Relaxed surfaces of Ni9O10 (P-1)

Miller indices refer to the conventional cell with roughly a = 5.1 Å, b = 5.9 Å, c = 6.6 Å, alpha = 102.8°, beta = 97.9°, gamma = 106.9°. A slab's termination, or an adsorbate's site, needn't be the most stable one. Unless it was free, the lattice is the bulk crystal's, which may come from another functional.

A (10-3) slab with NH3 added as an adsorbate (H3NNi72O80), relaxed in r2SCAN+U with the first 38 atoms held:
156
Lattice="5.848 0 0 -0.0891 29.1238 0 0 0 20.4983" pbc="T T F"
O 4.3 10.153 5.662
O 4.256 24.714 5.662
O 1.389 13.087 5.815
Ni 2.865 14.524 5.846
O 1.342 27.649 5.817
Ni 2.818 29.086 5.845
O 1.493 1.496 5.862
O 4.331 1.472 5.893
Ni 2.913 2.86 5.902
Ni 5.837 2.974 5.858
O 1.626 4.194 5.858
O 4.202 4.202 5.877
Ni 2.902 5.852 5.852
O 1.62 7.468 5.861
O 4.2 7.47 5.902
Ni 5.802 8.706 5.893
Ni 2.921 8.811 5.925
O 1.484 10.148 5.9
Ni 2.909 11.626 5.913
Ni 5.758 11.591 5.932
O 4.357 13.093 5.873
Ni 5.801 14.536 5.874
O 4.284 16.035 5.892
O 1.448 16.057 5.866
Ni 2.868 17.422 5.902
Ni 5.793 17.536 5.859
O 1.581 18.754 5.857
O 4.156 18.764 5.877
Ni 2.856 20.413 5.851
O 1.575 22.028 5.862
O 4.156 22.032 5.903
Ni 5.756 23.269 5.894
Ni 2.876 23.373 5.924
O 1.438 24.711 5.9
Ni 2.865 26.185 5.914
Ni 5.715 26.155 5.932
O 4.31 27.655 5.872
Ni 5.755 29.099 5.873
O 2.807 14.482 7.848
O 2.761 29.041 7.847
O 5.816 2.896 7.893
Ni 1.427 4.363 7.894
Ni 4.393 4.385 7.887
Ni 1.427 7.24 7.914
Ni 4.372 7.302 7.918
O 0.114 11.789 7.928
Ni 1.432 13.134 7.946
O 0.017 14.5 7.931
O 5.771 17.462 7.894
Ni 1.382 18.927 7.895
Ni 4.348 18.947 7.887
Ni 1.383 21.803 7.914
Ni 4.327 21.863 7.918
O 0.069 23.152 7.95
O 0.066 26.351 7.929
Ni 1.385 27.697 7.945
O -0.027 29.06 7.931
Ni 4.361 1.432 7.983
Ni 1.472 1.451 7.979
O 2.932 2.887 7.976
O 2.849 5.866 7.956
O 0.115 8.59 7.952
O 2.74 8.601 8.002
Ni 1.423 10.189 7.961
O 2.742 11.791 7.959
Ni 4.329 13.073 7.969
Ni 1.428 16.013 7.98
Ni 4.316 15.994 7.983
O 2.888 17.452 7.977
O 2.803 20.431 7.959
O 2.696 23.163 7.999
Ni 1.377 24.751 7.95
O 2.696 26.354 7.957
Ni 4.283 27.639 7.969
O 0.041 5.891 8.055
O -0.003 20.457 8.058
O 1.385 4.291 9.934
O 1.341 18.862 9.935
Ni 0.005 0 10.045
O 1.313 1.597 10.046
O 4.533 1.586 9.997
O 4.427 4.315 10.034
O 4.342 7.294 10.011
Ni 5.807 8.739 10.022
Ni 2.911 8.756 10.019
Ni 2.9 11.67 10.034
O 4.492 12.959 10.03
Ni -0.039 14.565 10.042
O 1.268 16.167 10.046
O 4.49 16.155 9.997
O 4.382 18.887 10.035
O 4.298 21.864 10.019
Ni 2.87 23.319 10.012
Ni 5.758 23.301 10.015
Ni 2.858 26.236 10.027
O 4.444 27.519 10.04
Ni 0 2.946 10.079
Ni 2.902 2.886 10.076
Ni 0 5.821 10.094
Ni 2.882 5.8 10.1
O 1.458 7.287 10.096
O 1.366 10.252 10.1
O 4.424 10.268 10.141
Ni 5.805 11.615 10.059
O 1.275 12.967 10.066
Ni -0.045 17.515 10.079
Ni 2.858 17.455 10.076
Ni -0.044 20.389 10.098
Ni 2.837 20.368 10.106
O 1.415 21.855 10.102
O 1.321 24.814 10.065
O 4.379 24.832 10.149
Ni 5.755 26.177 10.051
O 1.227 27.523 10.069
Ni 1.474 13.17 12.049
O 5.79 0.038 12.096
Ni 4.354 1.375 12.071
Ni 1.473 1.481 12.102
O 3.074 2.714 12.095
O 5.655 2.718 12.136
Ni 4.372 4.333 12.138
O 3.069 5.972 12.115
O 5.653 5.982 12.136
Ni 1.438 7.203 12.12
Ni 4.36 7.31 12.085
O 2.968 8.686 12.101
O 5.753 8.663 12.135
Ni 4.362 10.225 12.126
O 2.893 11.685 12.123
Ni 4.32 13.142 12.067
O 5.748 14.618 12.095
Ni 4.31 15.951 12.071
Ni 1.428 16.056 12.101
O 3.03 17.291 12.096
O 5.611 17.295 12.135
Ni 4.328 18.905 12.142
O 3.03 20.551 12.119
O 5.607 20.561 12.138
Ni 1.394 21.78 12.135
Ni 4.318 21.893 12.093
O 2.901 23.279 12.106
O 5.737 23.256 12.133
Ni 1.386 24.777 12.122
O 2.83 26.22 12.125
Ni 1.426 27.721 12.064
Ni 4.276 27.688 12.083
Ni 1.431 10.221 12.25
O -0.034 11.697 12.188
Ni 4.322 24.789 12.151
O -0.049 26.224 12.182
O 2.975 0.035 12.338
O 2.926 14.615 12.342
N 1.377 10.188 14.321
H 0.832 10.997 14.597
H 0.906 9.356 14.656
H 2.282 10.246 14.77
